Relaxed structures: In0.8125Ga0.1875As/In0.5Al0.375Ga0.125As0.875Sb0.125 on InP(001)

Each layer is strained to the substrate's lattice, and an alloy is one quasirandom cell.

Bulk In0.5Al0.375Ga0.125As0.875Sb0.125, strained in its (001) plane (6 Al, 14 As, 2 Ga, 8 In and 2 Sb atoms), relaxed in r2SCAN+rVV10:
32
Lattice="8.3226 0 0 0 8.3226 0 0 0 11.9429" pbc="T T T"
In 0.05 4.19 0.606
Ga 4.125 4.17 0.583
In 4.189 8.306 0.666
In 8.28 8.283 0.693
As 2.206 4.141 2.086
As 2.089 0.031 2.207
Sb 6.131 4.249 2.218
As 6.214 8.257 2.326
In 2.213 6.215 3.687
In 2.129 2.122 3.785
Al 6.095 6.327 3.791
In 6.214 2.042 3.882
Sb 8.25 6.151 5.234
As 0.032 2.174 5.377
As 4.24 6.26 5.378
As 4.144 2.071 5.487
Al 4.188 4.188 6.779
Al 4.177 8.297 6.804
In 8.311 0.038 6.874
Al 8.301 4.107 6.857
As 2.099 4.254 8.135
As 6.223 4.141 8.231
As 2.21 8.219 8.245
As 6.115 0.006 8.338
Al 2.107 6.215 9.632
Ga 6.204 6.204 9.649
In 2.122 2.096 9.653
Al 6.199 2.104 9.67
As 0.006 6.259 10.947
As 8.222 2.054 11.052
As 4.142 6.151 11.06
As 4.258 2.164 11.152

A superlattice of the two layers (7 Al, 44 As, 8 Ga, 33 In and 4 Sb atoms), relaxed in r2SCAN:
96
Lattice="8.3226 0 0 0 8.3226 0 0 0 36.313" pbc="T T T"
Ga 4.209 4.201 0.793
In 4.174 8.296 0.829
In 8.316 0.023 0.925
In 8.299 4.124 0.877
As 2.21 4.18 2.225
As 6.133 4.246 2.347
As 2.12 0.007 2.401
As 6.204 8.229 2.471
In 2.155 2.147 3.861
In 6.188 2.113 3.879
In 2.117 6.198 3.873
Ga 6.196 6.2 3.863
As 0.014 2.094 5.339
As 8.22 6.223 5.264
As 4.255 6.144 5.392
As 4.165 2.184 5.505
Ga 4.184 4.189 6.892
In 8.311 4.178 6.876
In 4.175 8.298 6.894
In 8.307 8.303 6.868
As 2.18 4.181 8.317
As 6.15 4.166 8.341
As 2.083 8.318 8.434
As 6.238 0.003 8.459
In 2.121 2.127 9.955
In 6.205 2.127 9.958
In 2.119 6.209 9.954
In 6.202 6.204 9.956
As 8.32 6.227 11.449
As 8.312 2.095 11.475
As 4.175 2.188 11.594
As 4.161 6.143 11.573
Ga 4.17 4.18 13.04
In 8.301 4.178 13.031
In 4.182 8.315 13.023
In 8.28 8.305 13.015
As 2.073 0.011 14.518
As 2.169 4.159 14.453
As 6.142 4.254 14.527
As 6.224 8.222 14.64
In 2.096 2.097 16.049
In 6.217 2.113 16.043
In 2.102 6.234 16.029
Ga 6.191 6.201 16.046
As 8.221 6.235 17.444
As 4.158 2.147 17.627
As 8.314 2.069 17.577
As 4.233 6.175 17.555
Ga 4.12 4.167 18.976
In 0.047 4.195 19.058
In 4.188 8.314 19.101
In 8.271 8.271 19.106
As 2.218 4.168 20.499
As 2.08 0.014 20.618
Sb 6.11 4.23 20.629
As 6.216 8.271 20.744
In 2.217 6.22 22.111
In 2.13 2.125 22.166
Al 6.085 6.325 22.177
In 6.213 2.042 22.303
Sb 8.237 6.141 23.618
As 0.043 2.172 23.765
As 4.248 6.26 23.777
As 4.133 2.069 23.879
In 8.31 0.031 25.247
Al 8.3 4.103 25.235
Al 4.188 4.186 25.161
Al 4.177 8.298 25.186
As 2.096 4.255 26.501
As 6.225 4.138 26.597
As 2.209 8.216 26.611
As 6.116 0.006 26.704
In 2.119 2.096 28.007
Al 6.202 2.103 28.023
Al 2.107 6.214 27.987
Ga 6.204 6.203 28.005
As 0.008 6.265 29.29
As 8.221 2.042 29.397
As 4.142 6.142 29.403
As 4.261 2.17 29.492
In 0.053 4.186 30.864
Ga 4.131 4.166 30.871
In 4.187 8.305 30.923
In 8.279 8.277 30.987
As 2.194 4.125 32.347
As 2.107 0.037 32.473
Sb 6.154 4.254 32.484
As 6.193 8.244 32.59
In 2.221 6.205 33.919
In 6.227 2.038 34.122
In 2.131 2.122 34.061
Al 6.101 6.322 34.062
Sb 8.274 6.246 35.472
As 0.024 2.063 35.622
As 4.226 6.17 35.604
As 4.173 2.172 35.719
